Relaxed point defects in BaHfN2 (P4/nmm)

Each is one defect in a periodic cell, named by the atoms that it adds and removes. Nearby atoms may have rearranged, and its site needn't be the most stable one. Unless it was free, the lattice is the bulk crystal's, which may come from another functional.

One Ba vacancy (Ba15Hf16N32, charge -2), relaxed in r2SCAN:
63
Lattice="-8.2648 -8.2648 0 8.2648 -8.2648 0 0 -8.2648 8.3941" pbc="T T T"
N -1.045 -7.231 0.047
N 1.035 -9.309 0.06
N 3.112 -7.231 0.067
N 1.035 -5.153 0.061
Hf -1.033 -13.433 0.719
Hf 3.092 -13.433 0.719
Hf -5.173 -9.294 0.72
Hf -1.043 -9.305 0.719
Hf 3.106 -9.306 0.722
Hf 7.233 -9.294 0.721
Hf -1.043 -5.157 0.72
Hf 3.106 -5.156 0.722
N -1.153 -17.685 2.67
N -5.168 -13.435 2.697
N -1.152 -13.307 2.667
N 3.22 -13.311 2.668
N -5.044 -9.415 2.668
N -1.026 -9.293 2.694
N 3.099 -9.292 2.697
N -1.024 -5.169 2.694
Ba -3.021 -15.495 2.89
Ba -3.106 -11.365 2.937
Ba 1.031 -11.442 2.888
Ba 5.161 -11.364 2.936
Ba -7.233 -11.283 2.889
Ba -3.183 -7.231 2.888
Ba 1.028 -7.232 2.944
Ba -0.928 -17.459 5.357
Ba 3 -17.468 5.355
Ba -0.931 -13.535 5.358
Ba 3.003 -13.525 5.357
Ba -5.149 -13.415 5.479
Ba 7.22 -13.42 5.478
Ba -1.043 -9.308 5.479
Ba 3.113 -9.312 5.48
N 1.028 -19.606 5.694
N -3.081 -15.497 5.694
N 5.137 -15.496 5.694
N -3.099 -11.365 5.703
N 1.028 -11.388 5.694
N 5.166 -11.36 5.703
N 1.031 -7.23 5.743
N 1.044 -15.496 5.843
Hf -3.098 -19.627 7.669
Hf 1.035 -19.62 7.673
Hf -7.233 -15.496 7.727
Hf -3.091 -15.496 7.675
Hf 5.158 -15.496 7.674
Hf -3.097 -11.364 7.67
Hf 1.035 -11.371 7.674
Hf 1.036 -15.496 7.775
N 1.031 -21.671 8.374
N -1.032 -19.629 8.379
N 3.097 -19.633 8.377
N -3.103 -17.559 8.386
N 5.169 -17.562 8.381
N -5.146 -15.496 8.372
N 7.207 -15.496 8.372
N -3.102 -13.432 8.386
N 5.168 -13.43 8.378
N -1.032 -11.362 8.38
N 3.097 -11.358 8.377
N 1.031 -9.32 8.375

One Ba vacancy (Ba15Hf16N32, charge -1, atomic moments summing to 0.7 μB), relaxed in r2SCAN:
63
Lattice="-8.2648 -8.2648 0 8.2648 -8.2648 0 0 -8.2648 8.3941" pbc="T T T"
N 1.034 -9.313 0.051
N -1.044 -7.231 0.051
N 3.112 -7.231 0.066
N 1.035 -5.148 0.051
Hf -1.038 -13.435 0.706
Hf 3.098 -13.435 0.708
Hf -5.167 -9.292 0.709
Hf -1.041 -9.308 0.715
Hf 3.102 -9.308 0.716
Hf 7.227 -9.291 0.706
Hf -1.041 -5.155 0.714
Hf 3.102 -5.155 0.715
N -1.177 -17.69 2.672
N -5.171 -13.428 2.69
N -1.176 -13.302 2.672
N 3.242 -13.306 2.672
N -5.022 -9.421 2.673
N -1.021 -9.301 2.689
N 3.094 -9.299 2.69
N -1.021 -5.161 2.688
Ba -3.062 -15.496 2.9
Ba -3.106 -11.365 2.927
Ba 1.033 -11.411 2.896
Ba 5.159 -11.362 2.929
Ba -7.232 -11.315 2.897
Ba -3.146 -7.23 2.893
Ba 1.027 -7.231 2.941
Ba -0.931 -17.46 5.371
Ba 3.008 -17.472 5.374
Ba -0.931 -13.533 5.373
Ba 3.009 -13.52 5.374
Ba -5.149 -13.415 5.475
Ba 7.219 -13.419 5.472
Ba -1.044 -9.307 5.475
Ba 3.116 -9.314 5.475
N 1.028 -19.615 5.698
N -3.081 -15.496 5.698
N 5.137 -15.496 5.696
N -3.101 -11.364 5.698
N 1.028 -11.378 5.697
N 5.164 -11.362 5.698
N 1.031 -7.231 5.747
N 1.038 -15.496 5.843
Hf -3.098 -19.628 7.666
Hf 1.036 -19.626 7.675
Hf -7.232 -15.496 7.73
Hf -3.087 -15.496 7.676
Hf 5.157 -15.496 7.673
Hf -3.097 -11.364 7.665
Hf 1.035 -11.366 7.674
Hf 1.036 -15.496 7.777
N 1.031 -21.677 8.391
N -1.035 -19.638 8.379
N 3.1 -19.64 8.376
N -3.104 -17.562 8.386
N 5.17 -17.564 8.38
N -5.144 -15.496 8.374
N 7.207 -15.496 8.372
N -3.104 -13.429 8.385
N 5.17 -13.428 8.379
N -1.034 -11.354 8.379
N 3.099 -11.351 8.376
N 1.031 -9.314 8.393

One Hf vacancy (Ba16Hf15N32, charge -4), relaxed in r2SCAN:
63
Lattice="-8.2648 -8.2648 0 8.2648 -8.2648 0 0 -8.2648 8.3941" pbc="T T T"
N -1.033 -15.497 0.011
N 1.033 -13.432 0.013
N -7.232 -9.297 0.012
N -5.168 -7.232 0.009
N 1.036 -9.488 0.298
N -1.219 -7.232 0.301
N 3.295 -7.232 0.303
N 1.036 -4.977 0.297
Hf -1.063 -13.401 0.68
Hf 3.126 -13.403 0.684
Hf -5.139 -9.325 0.683
Hf -1.016 -9.283 0.739
Hf 3.082 -9.281 0.743
Hf 7.202 -9.328 0.679
Hf -1.016 -5.181 0.741
Hf 3.082 -5.183 0.743
Ba 1.026 -7.233 2.524
N -1.081 -17.612 2.648
N -1.075 -13.38 2.649
Ba 1.033 -15.5 2.661
N -5.12 -13.388 2.734
N 3.143 -13.389 2.654
N -5.117 -9.337 2.653
N -1.068 -9.338 2.731
N 3.15 -9.338 2.734
N -1.064 -5.124 2.733
Ba -3.076 -15.492 2.916
Ba 1.032 -11.38 2.914
Ba -7.235 -11.34 2.914
Ba -3.118 -7.226 2.914
Ba -3.103 -11.369 2.964
Ba 5.162 -11.367 2.965
N 1.02 -15.492 5.091
Ba 2.937 -17.402 5.548
Ba -5.152 -13.428 5.46
Ba 7.225 -13.423 5.462
Ba -1.031 -9.305 5.461
Ba 3.104 -9.3 5.461
Ba -0.854 -17.393 5.559
Ba -0.864 -13.6 5.558
Ba 2.944 -13.593 5.55
N 1.034 -19.59 5.723
N -3.055 -15.499 5.729
N 5.123 -15.5 5.72
N -3.11 -11.352 5.655
N 1.033 -11.409 5.723
N 5.154 -11.37 5.655
N 1.038 -7.229 5.721
Hf -3.099 -19.63 7.631
Hf -3.099 -11.364 7.63
Hf 1.038 -19.632 7.723
Hf -7.231 -15.497 7.688
Hf -3.1 -15.497 7.728
Hf 5.17 -15.497 7.721
Hf 1.038 -11.362 7.723
N -1.055 -19.643 8.334
N 3.121 -19.644 8.341
N -3.113 -17.584 8.343
N 5.181 -17.585 8.333
N -3.113 -13.41 8.344
N 5.181 -13.409 8.334
N -1.054 -11.351 8.334
N 3.121 -11.349 8.341

One Hf vacancy (Ba16Hf15N32, charge -3, atomic moments summing to 0.7 μB), loosely relaxed in r2SCAN:
63
Lattice="-8.2648 -8.2648 0 8.2648 -8.2648 0 0 -8.2648 8.3941" pbc="T T T"
N -1.027 -15.497 0.029
N 1.033 -13.437 0.032
N -7.232 -9.29 0.032
N -5.172 -7.232 0.025
N 1.036 -9.484 0.287
N -1.214 -7.231 0.291
N 3.289 -7.232 0.293
N 1.036 -4.982 0.287
Hf -1.06 -13.407 0.692
Hf 3.122 -13.407 0.692
Hf -5.144 -9.322 0.693
Hf -1.016 -9.282 0.731
Hf 3.082 -9.281 0.737
Hf 7.205 -9.323 0.694
Hf -1.017 -5.181 0.735
Hf 3.082 -5.183 0.738
Ba 1.022 -7.234 2.497
N -1.065 -17.596 2.672
Ba 1.027 -15.498 2.736
N -5.119 -13.388 2.731
N -1.059 -13.396 2.669
N 3.128 -13.407 2.67
N -5.134 -9.321 2.671
N -1.071 -9.343 2.724
N 3.152 -9.339 2.729
N -1.066 -5.12 2.727
Ba -3.11 -15.491 2.891
Ba -7.231 -11.37 2.894
Ba -3.107 -11.369 2.918
Ba 1.035 -11.352 2.9
Ba 5.158 -11.368 2.913
Ba -3.091 -7.228 2.901
N 1.025 -15.495 5.15
Ba -0.974 -17.508 5.545
Ba 3.048 -17.508 5.53
Ba -0.98 -13.486 5.539
Ba 3.052 -13.485 5.528
Ba -5.175 -13.446 5.458
Ba 7.248 -13.444 5.458
Ba -1.013 -9.284 5.453
Ba 3.082 -9.283 5.457
N 1.036 -19.575 5.722
N -3.038 -15.499 5.725
N 5.114 -15.498 5.722
N -3.102 -11.359 5.654
N 1.034 -11.422 5.725
N 5.162 -11.366 5.651
N 1.042 -7.229 5.727
Hf -3.098 -19.629 7.638
Hf -3.098 -11.365 7.64
Hf 1.037 -19.63 7.723
Hf -7.23 -15.496 7.689
Hf -3.096 -15.497 7.726
Hf 5.167 -15.497 7.724
Hf 1.037 -11.364 7.727
N -1.055 -19.646 8.338
N 3.121 -19.646 8.343
N -3.115 -17.584 8.346
N 5.184 -17.586 8.337
N -3.114 -13.41 8.346
N 5.182 -13.407 8.337
N -1.055 -11.348 8.338
N 3.122 -11.348 8.343

One interstitial N atom (Ba16Hf16N33, charge +1, atomic moments summing to 1.3 μB), loosely relaxed in r2SCAN:
65
Lattice="-8.2648 -8.2648 0 8.2648 -8.2648 0 0 -8.2648 8.3941" pbc="T T T"
N -1.025 -15.461 0.032
N -3.093 -13.392 0.034
N 1.027 -13.408 0.033
N -1.041 -11.34 0.03
N -1.042 -7.195 0.031
N -3.094 -5.144 0.037
N 1.027 -5.128 0.034
N -1.026 -3.075 0.03
N 3.098 -11.336 0.075
N 1.03 -9.268 0.076
N 5.168 -9.268 0.075
N 3.099 -7.199 0.074
Hf -5.167 -9.27 0.359
Hf -1.036 -13.399 0.744
Hf 3.096 -13.419 0.71
Hf -1.055 -9.267 0.71
Hf 7.248 -9.269 0.711
Hf -1.035 -5.135 0.745
Hf 3.097 -5.116 0.709
Hf 3.096 -9.267 0.811
N -5.173 -9.285 2.334
N -0.949 -17.531 2.68
N 3.102 -13.482 2.68
N -1.033 -13.398 2.72
N -5.165 -13.316 2.679
N -1.113 -9.27 2.679
N -1.029 -5.134 2.721
N 3.103 -9.267 2.765
Ba -3.09 -15.45 2.923
Ba 1.013 -11.351 2.921
Ba 5.18 -11.346 2.921
Ba 1.012 -7.187 2.921
Ba 0.995 -15.428 2.983
Ba -7.272 -11.364 2.984
Ba -3.067 -11.366 2.988
Ba -3.061 -7.169 2.984
N -5.159 -9.232 3.567
Ba 3.101 -9.267 5.421
Ba -0.998 -17.535 5.486
Ba -5.16 -13.371 5.489
Ba -1.031 -13.4 5.494
Ba 3.098 -13.433 5.488
Ba 7.233 -13.401 5.496
Ba -1.066 -9.264 5.482
N -3.063 -15.427 5.667
N 0.99 -11.369 5.663
N 5.201 -11.374 5.663
N 0.992 -7.165 5.664
N 1.021 -19.612 5.779
N 1.014 -15.453 5.78
N 5.174 -15.453 5.781
N -3.093 -11.345 5.781
Ba 3.098 -17.533 6.019
Hf -3.07 -19.627 7.631
Hf -7.257 -15.439 7.632
Hf -3.071 -15.438 7.634
Hf 1.008 -11.362 7.631
Hf 1.017 -19.617 7.746
Hf 1.016 -15.447 7.747
Hf 5.187 -15.447 7.747
Hf -3.08 -11.353 7.748
N -3.095 -17.533 8.232
N -5.167 -15.464 8.233
N 3.099 -11.339 8.225
N 1.029 -9.268 8.226

One interstitial N atom (Ba16Hf16N33, charge +3), loosely relaxed in r2SCAN:
65
Lattice="-8.2648 -8.2648 0 8.2648 -8.2648 0 0 -8.2648 8.3941" pbc="T T T"
N -1.033 -15.463 0.023
N -3.096 -13.399 0.03
N 1.024 -13.407 0.026
N -1.039 -11.344 0.027
N -1.038 -7.192 0.039
N -3.095 -5.138 0.036
N 1.023 -5.131 0.024
N -1.033 -3.074 0.018
N 3.093 -11.33 0.064
N 1.032 -9.27 0.063
N 5.154 -9.269 0.053
N 3.093 -7.209 0.056
Hf -5.159 -9.27 0.311
Hf -1.038 -13.399 0.735
Hf 3.093 -13.41 0.706
Hf -1.047 -9.269 0.704
Hf 7.233 -9.27 0.699
Hf -1.035 -5.132 0.738
Hf 3.092 -5.129 0.699
Hf 3.088 -9.269 0.818
N -5.147 -9.268 2.353
N -0.965 -17.539 2.666
N 3.094 -13.486 2.674
N -1.035 -13.394 2.713
N -5.168 -13.328 2.667
N -1.116 -9.273 2.67
N -1.022 -5.126 2.717
N 3.104 -9.265 2.767
Ba -3.098 -15.457 2.937
Ba 1.022 -11.336 2.93
Ba 5.163 -11.343 2.936
Ba 1.023 -7.198 2.93
Ba 0.936 -15.38 2.954
Ba -7.311 -11.412 2.957
Ba -3.02 -11.413 2.977
Ba -3.004 -7.111 2.966
N -5.117 -9.192 3.529
Ba 3.1 -9.271 5.393
Ba -1.001 -17.534 5.47
Ba -5.164 -13.369 5.464
Ba -1.03 -13.391 5.509
Ba 3.1 -13.436 5.467
Ba 7.242 -13.401 5.515
Ba -1.076 -9.27 5.457
N -3.065 -15.428 5.69
N 5.197 -11.375 5.686
N 1.007 -11.35 5.696
N 1.006 -7.188 5.7
N 1.033 -19.602 5.761
N 1.028 -15.467 5.762
N 5.162 -15.468 5.764
N -3.107 -11.335 5.766
Ba 3.084 -17.534 6.055
Hf -3.06 -19.637 7.652
Hf 1.016 -19.617 7.743
Hf 1.014 -15.451 7.745
Hf -7.26 -15.436 7.669
Hf -3.058 -15.43 7.657
Hf 1.003 -11.368 7.665
Hf 5.179 -15.452 7.752
Hf -3.088 -11.351 7.753
N -3.096 -17.534 8.255
N -5.163 -15.467 8.274
N 3.1 -11.335 8.272
N 1.037 -9.27 8.288

One interstitial N atom (Ba16Hf16N33, charge -1), loosely relaxed in r2SCAN:
65
Lattice="-8.2648 -8.2648 0 8.2648 -8.2648 0 0 -8.2648 8.3941" pbc="T T T"
N -1.03 -15.458 0.011
N -3.096 -13.393 0.008
N 1.03 -13.401 0.009
Hf -1.034 -13.396 0.724
Hf 3.096 -13.395 0.692
Hf -1.032 -9.266 0.697
Hf 3.097 -9.264 0.685
Hf 7.227 -9.265 0.687
Hf -1.036 -5.136 0.654
Hf 3.097 -5.135 0.696
Hf -5.173 -9.272 0.772
N -1.034 -5.147 2.614
N -1.102 -17.528 2.651
N -5.175 -13.465 2.66
N -1.036 -13.4 2.694
N 3.11 -13.327 2.658
N -0.96 -9.26 2.662
N 3.101 -9.273 2.657
N -5.668 -9.772 2.799
N -4.671 -8.768 2.809
Ba 1.117 -15.544 2.929
Ba -3.094 -15.45 2.914
Ba -7.398 -11.488 2.949
Ba 1.006 -11.355 2.91
Ba 5.154 -11.308 2.9
Ba -3.19 -11.25 2.917
Ba 1.059 -7.227 2.893
Ba -2.96 -7.05 2.937
Ba -1.001 -17.548 5.427
Ba 3.109 -17.515 5.408
Ba -5.162 -13.372 5.439
Ba -1.03 -13.401 5.439
Ba 3.101 -13.436 5.434
Ba -1.056 -9.262 5.437
Ba 7.235 -13.388 5.502
Ba 3.098 -9.256 5.464
N 0.983 -19.654 5.733
N -3.114 -15.477 5.697
N 1.02 -15.461 5.689
N 5.218 -15.415 5.733
N -3.093 -11.338 5.686
N 1.039 -11.32 5.694
N 5.156 -11.339 5.7
N 1.02 -7.194 5.689
Hf -3.102 -19.593 7.678
Hf 1.031 -19.604 7.689
Hf -7.228 -15.467 7.666
Hf -3.114 -15.476 7.67
Hf 1.037 -15.463 7.661
Hf 5.176 -15.456 7.69
Hf -3.097 -11.332 7.657
Hf 1.041 -11.32 7.667
N -1.037 -15.473 8.348
N -5.16 -19.579 8.369
N -1.036 -19.597 8.393
N 3.105 -19.598 8.375
N -7.215 -17.519 8.365
N -3.117 -17.541 8.389
N 1.032 -17.527 8.371
N 5.166 -17.535 8.371
N -5.181 -15.48 8.369
N 3.098 -15.461 8.366
N -3.104 -13.403 8.357
N 1.039 -13.396 8.359
N -1.033 -11.331 8.357

One interstitial N atom (Ba16Hf16N33, charge -3), relaxed in r2SCAN:
65
Lattice="-8.2648 -8.2648 0 8.2648 -8.2648 0 0 -8.2648 8.3941" pbc="T T T"
N -3.107 -13.392 0.022
N 3.099 -11.355 0.048
N 1.043 -9.277 0.017
N 3.1 -7.2 0.043
N -3.112 -5.163 0.023
N -1.038 -3.079 0.045
N -1.035 -15.477 0.051
N 1.024 -13.385 0.072
N 1.024 -5.17 0.074
Hf -1.022 -13.421 0.728
Hf 3.068 -13.448 0.72
Hf -1.027 -9.276 0.702
Hf 3.095 -9.277 0.724
Hf -1.024 -5.133 0.724
Hf 3.07 -5.107 0.715
Hf 7.289 -9.277 0.838
Hf -5.209 -9.278 0.891
N -7.21 -9.288 1.224
N 3.089 -13.472 2.691
N -5.175 -13.35 2.686
N -1.021 -13.429 2.702
N -0.969 -9.279 2.665
N 3.07 -9.276 2.697
N -1.021 -5.12 2.698
N -1.373 -17.543 2.807
N -4.766 -9.274 2.848
Ba -3.138 -15.475 2.941
Ba 1.013 -15.486 2.933
Ba 1.028 -11.384 2.932
Ba -7.25 -11.334 2.938
Ba 5.125 -11.344 2.945
Ba 1.024 -7.174 2.935
Ba -3.069 -11.351 2.969
Ba -3.064 -7.202 2.964
Ba -1.121 -9.278 5.433
Ba -1.079 -17.545 5.516
Ba 3.12 -17.543 5.525
Ba -1.028 -13.453 5.494
Ba -5.169 -13.371 5.483
Ba 3.093 -13.447 5.489
Ba 7.233 -13.361 5.49
Ba 3.062 -9.276 5.508
N 1.03 -11.755 5.621
N 1.03 -6.796 5.624
N -3.149 -15.508 5.729
N 5.116 -11.312 5.729
N 1.04 -19.56 5.752
N 1.039 -15.524 5.753
N 5.187 -15.463 5.755
N -3.08 -11.356 5.756
N 0.836 -9.276 7.055
Hf -7.258 -15.569 7.568
Hf 1.005 -11.249 7.567
Hf -3.123 -19.583 7.703
Hf 1.036 -19.606 7.722
Hf -3.125 -15.5 7.703
Hf 1.036 -15.478 7.723
Hf 5.179 -15.48 7.725
Hf -3.088 -11.339 7.724
N -5.2 -19.567 8.379
N -1.037 -19.606 8.393
N -3.073 -17.542 8.373
N 5.132 -17.543 8.366
N -5.202 -15.518 8.382
N -1.038 -15.478 8.389

One interstitial N atom (Ba16Hf16N33, charge +2, atomic moments summing to 0.6 μB), loosely relaxed in r2SCAN:
65
Lattice="-8.2648 -8.2648 0 8.2648 -8.2648 0 0 -8.2648 8.3941" pbc="T T T"
N -1.028 -15.463 0.033
N -3.094 -13.395 0.026
N 1.029 -13.407 0.025
N -1.038 -11.339 0.027
N -1.038 -7.197 0.039
N -3.095 -5.141 0.036
N 1.028 -5.129 0.031
N -1.028 -3.075 0.031
N 3.097 -11.336 0.074
N 1.031 -9.269 0.07
N 5.166 -9.267 0.062
N 3.099 -7.201 0.071
Hf -5.163 -9.27 0.343
Hf -1.037 -13.399 0.735
Hf 3.094 -13.419 0.707
Hf -1.052 -9.27 0.709
Hf 7.242 -9.269 0.705
Hf -1.035 -5.135 0.742
Hf 3.097 -5.119 0.706
Hf 3.093 -9.268 0.811
N -5.17 -9.287 2.337
N -0.952 -17.538 2.676
N 3.093 -13.493 2.678
N -1.033 -13.391 2.713
N -5.165 -13.319 2.677
N -1.122 -9.275 2.679
N -1.028 -5.127 2.72
N 3.102 -9.26 2.763
Ba -3.088 -15.453 2.93
Ba 1.023 -11.344 2.926
Ba 5.161 -11.344 2.927
Ba 1.014 -7.192 2.926
Ba 0.969 -15.412 2.977
Ba -7.286 -11.392 2.972
Ba -3.055 -11.388 2.988
Ba -3.033 -7.138 2.972
N -5.142 -9.201 3.555
Ba 3.105 -9.273 5.405
Ba -0.997 -17.526 5.485
Ba -5.161 -13.369 5.481
Ba -1.031 -13.4 5.5
Ba 3.102 -13.429 5.49
Ba 7.239 -13.404 5.51
Ba -1.07 -9.265 5.476
N -3.062 -15.427 5.677
N 0.985 -11.363 5.676
N 5.205 -11.371 5.669
N 0.993 -7.178 5.676
N 1.025 -19.606 5.772
N 1.02 -15.451 5.777
N 5.167 -15.46 5.773
N -3.1 -11.34 5.78
Ba 3.092 -17.538 6.026
Hf -3.067 -19.63 7.639
Hf -7.26 -15.438 7.647
Hf -3.064 -15.436 7.648
Hf 1.006 -11.366 7.647
Hf 1.018 -19.616 7.747
Hf 1.016 -15.449 7.749
Hf 5.184 -15.449 7.75
Hf -3.083 -11.353 7.755
N -3.092 -17.533 8.239
N -5.166 -15.463 8.232
N 3.099 -11.341 8.23
N 1.03 -9.269 8.242

One interstitial N atom (Ba16Hf16N33, charge -2, atomic moments summing to 0.7 μB), relaxed in r2SCAN:
65
Lattice="-8.2648 -8.2648 0 8.2648 -8.2648 0 0 -8.2648 8.3941" pbc="T T T"
N -1.043 -15.47 0.042
N -3.108 -13.397 0.022
N 3.096 -11.352 0.037
N -1.038 -11.342 0.003
N 1.038 -9.277 0.017
N -1.04 -7.212 0.001
N 3.097 -7.202 0.036
N -3.11 -5.158 0.022
N -1.044 -3.085 0.04
N 1.024 -13.389 0.064
N 1.025 -5.165 0.065
Hf -1.032 -13.417 0.727
Hf 3.078 -13.434 0.722
Hf -1.033 -9.277 0.705
Hf 3.094 -9.277 0.725
Hf -1.032 -5.137 0.725
Hf 3.079 -5.12 0.72
Hf -5.179 -9.277 0.848
Hf 7.258 -9.278 0.807
N -7.219 -9.283 1.121
N 3.086 -13.457 2.695
N -5.178 -13.365 2.693
N -1.023 -13.431 2.701
N -0.998 -9.278 2.674
N 3.069 -9.275 2.698
N -1.024 -5.121 2.7
N -1.313 -17.543 2.786
N -4.842 -9.276 2.809
Ba -3.138 -15.482 2.944
Ba 1.006 -15.475 2.916
Ba 1.028 -11.37 2.921
Ba -7.255 -11.346 2.916
Ba 5.12 -11.338 2.943
Ba 1.022 -7.186 2.918
Ba -3.071 -11.349 2.963
Ba -3.067 -7.206 2.964
Ba -1.072 -17.539 5.515
Ba 3.103 -17.542 5.523
Ba -1.032 -13.452 5.485
Ba -5.172 -13.374 5.479
Ba 3.092 -13.442 5.479
Ba 7.232 -13.372 5.484
Ba -1.076 -9.276 5.484
Ba 3.074 -9.279 5.531
N 1.025 -11.653 5.642
N 1.026 -6.9 5.639
N 1.036 -19.577 5.744
N -3.143 -15.496 5.727
N 1.036 -15.506 5.745
N 5.188 -15.478 5.746
N -3.078 -11.34 5.746
N 5.125 -11.323 5.727
N 0.885 -9.276 7.269
Hf -7.249 -15.507 7.607
Hf 1.016 -11.31 7.61
Hf -3.118 -19.593 7.701
Hf 1.033 -19.606 7.715
Hf -3.119 -15.492 7.7
Hf 1.033 -15.477 7.717
Hf 5.174 -15.478 7.718
Hf -3.092 -11.341 7.719
N -5.187 -19.584 8.389
N -3.081 -17.542 8.367
N 5.137 -17.542 8.365
N -5.19 -15.501 8.391

One interstitial Ba atom (Ba17Hf16N32, charge +2), relaxed in r2SCAN:
65
Lattice="-8.2648 -8.2648 0 8.2648 -8.2648 0 0 -8.2648 8.3941" pbc="T T T"
N 3.096 -7.233 0.003
N 0.99 -13.48 0.09
N -3.058 -9.252 0.085
N -7.273 -9.249 0.089
N -3.058 -5.213 0.086
Hf -1.136 -13.412 0.633
Hf -0.939 -9.318 0.634
Hf 3.096 -9.339 0.649
Hf 7.13 -9.318 0.633
Hf -0.938 -5.146 0.635
Hf 3.095 -5.127 0.649
Hf 3.097 -13.476 0.722
Hf -5.168 -9.256 0.723
N -1.185 -17.569 2.605
Ba 0.48 -15.499 2.62
N -5.169 -13.39 2.617
N -1.185 -13.426 2.605
N -0.885 -9.303 2.606
N 3.098 -9.341 2.617
Ba -2.549 -7.231 2.641
N -0.881 -5.161 2.607
N 3.101 -13.374 2.699
N -5.163 -9.356 2.7
Ba -3.213 -15.497 2.878
Ba 1.027 -11.381 2.891
Ba 5.162 -11.382 2.89
Ba -7.236 -11.344 2.888
Ba -3.105 -11.349 2.888
Ba 1.141 -7.235 2.88
Ba 3.095 -15.499 4.158
Ba -1.009 -17.565 5.424
Ba -5.158 -13.542 5.438
Ba -1.011 -13.43 5.425
Ba 7.213 -13.431 5.429
Ba -1.046 -9.299 5.43
Ba 3.103 -9.189 5.438
N 0.978 -15.497 5.622
N 5.22 -15.499 5.617
N 1.025 -19.782 5.711
Ba 3.102 -18.112 5.689
N -3.061 -15.498 5.703
Ba 3.105 -12.882 5.688
N -3.095 -11.516 5.711
N 1.025 -11.217 5.713
N 5.17 -11.214 5.71
N 0.992 -7.23 5.702
Hf 1.074 -15.498 7.597
Hf 5.118 -15.498 7.596
Hf 1.014 -19.728 7.682
Hf -3.079 -19.532 7.682
Hf -7.268 -15.498 7.67
Hf -3.057 -15.497 7.671
Hf -3.079 -11.463 7.682
Hf 1.014 -11.267 7.685
N 1.08 -17.607 8.234
N 5.115 -17.604 8.233
N 1.08 -13.389 8.233
N 5.114 -13.391 8.233
N 3.097 -19.704 8.33
N -5.168 -19.556 8.33
N -5.164 -15.498 8.316
N -1.035 -19.631 8.356
N -0.959 -15.497 8.384
N 7.159 -15.497 8.37
N -1.035 -11.364 8.356

One interstitial Hf atom (Ba16Hf17N32, charge +4), relaxed in r2SCAN:
65
Lattice="-8.2648 -8.2648 0 8.2648 -8.2648 0 0 -8.2648 8.3941" pbc="T T T"
N 3.098 -11.527 0.098
N -5.167 -11.203 0.099
N 3.093 -7.233 0.124
N 0.986 -13.527 0.221
N -7.278 -9.203 0.22
N -3.051 -9.207 0.211
N -3.05 -5.258 0.213
Hf -1.18 -13.43 0.644
Hf -0.894 -9.304 0.646
Hf 7.085 -9.3 0.644
Hf -0.892 -5.161 0.647
Hf 3.095 -9.388 0.691
Hf 3.096 -5.077 0.691
Hf 3.098 -13.604 0.843
Hf -5.166 -9.126 0.843
N -1.263 -17.571 2.615
N -1.268 -13.425 2.615
N -0.807 -9.317 2.619
N -0.808 -5.15 2.619
Ba 0.451 -15.495 2.721
N -5.17 -13.312 2.658
N 3.09 -9.419 2.659
Ba -2.515 -7.233 2.721
Ba -3.244 -15.501 2.914
N 3.105 -13.863 2.901
Ba -7.266 -11.371 2.924
Ba -3.073 -11.364 2.924
Ba 0.999 -11.366 2.925
Ba 5.191 -11.362 2.923
N -5.162 -8.87 2.902
Ba 1.181 -7.23 2.915
Hf 3.102 -15.498 4.195
Ba -1.033 -17.597 5.464
N 1.464 -15.5 5.489
N 4.734 -15.498 5.492
Ba -5.161 -13.578 5.475
Ba -1.03 -13.395 5.464
Ba 7.239 -13.403 5.47
Ba -1.031 -9.327 5.47
Ba 3.11 -9.151 5.475
Ba 3.1 -18.148 5.67
N -2.979 -15.495 5.729
Ba 3.098 -12.849 5.667
N 0.907 -7.235 5.729
N 1.021 -19.859 5.774
N -3.092 -11.596 5.772
N 1.023 -11.134 5.774
N 5.173 -11.137 5.77
Hf 1.202 -15.498 7.547
Hf 4.991 -15.498 7.549
Hf 1.031 -19.775 7.747
Hf -3.095 -19.487 7.742
Hf -7.317 -15.498 7.698
Hf -3.007 -15.497 7.697
Hf -3.094 -11.508 7.744
Hf 1.032 -11.22 7.746
N 1.123 -17.613 8.177
N 5.07 -17.611 8.178
N 1.124 -13.382 8.176
N 5.07 -13.385 8.175
N -5.164 -15.497 8.259
N -0.872 -15.497 8.298
N 7.071 -15.498 8.281
N -1.035 -19.632 8.39
N -1.034 -11.364 8.39

N in place of one Ba atom (Ba15Hf16N33, charge +1), loosely relaxed in r2SCAN:
64
Lattice="-8.2648 -8.2648 0 8.2648 -8.2648 0 0 -8.2648 8.3941" pbc="T T T"
N 1.033 -13.404 -0.001
N 7.209 -7.23 0.001
Hf -1.03 -13.435 0.717
Hf 3.09 -13.434 0.72
Hf -5.174 -9.291 0.72
Hf -1.042 -9.304 0.683
Hf 3.101 -9.299 0.676
Hf 7.236 -9.289 0.717
Hf -1.041 -5.157 0.684
Hf 3.099 -5.162 0.678
N -5.192 -13.466 2.641
N -1.007 -9.28 2.645
N 3.077 -9.26 2.639
N -1.006 -5.18 2.647
N -1.168 -17.698 2.691
N -1.169 -13.291 2.691
N 3.239 -13.291 2.69
N -5.028 -9.433 2.69
Ba -3.107 -11.364 2.832
Ba 5.157 -11.357 2.833
Ba -3.014 -15.497 2.896
Ba 1.033 -11.447 2.898
Ba -7.233 -11.275 2.895
Ba -3.188 -7.232 2.895
Ba 1.027 -7.234 2.956
N 1.018 -15.494 4.338
Ba -1.132 -17.67 5.386
Ba 3.207 -17.664 5.391
Ba -5.183 -13.452 5.449
Ba 7.257 -13.45 5.439
Ba -1.132 -13.32 5.388
Ba 3.205 -13.327 5.388
Ba -1.007 -9.274 5.431
Ba 3.079 -9.271 5.441
N 1.026 -15.498 5.514
N 1.038 -19.61 5.69
N -3.077 -15.494 5.689
N 5.153 -15.494 5.691
N -3.103 -11.363 5.692
N 1.038 -11.38 5.692
N 5.158 -11.362 5.695
N 1.028 -7.229 5.756
Hf -3.095 -19.623 7.677
Hf 1.037 -19.63 7.661
Hf -7.229 -15.494 7.74
Hf -3.098 -15.493 7.662
Hf 1.029 -15.495 7.735
Hf 5.175 -15.494 7.661
Hf -3.098 -11.364 7.674
Hf 1.036 -11.359 7.663
N 1.033 -17.522 8.332
N -0.998 -15.495 8.335
N 3.056 -15.495 8.31
N 1.033 -13.468 8.33
N -1.032 -19.628 8.373
N 3.099 -19.626 8.379
N -3.1 -17.559 8.38
N 5.168 -17.56 8.376
N -5.142 -15.494 8.388
N -3.098 -13.428 8.381
N 5.165 -13.428 8.377
N -1.034 -11.361 8.372
N 3.099 -11.364 8.38
N 1.033 -9.319 8.392
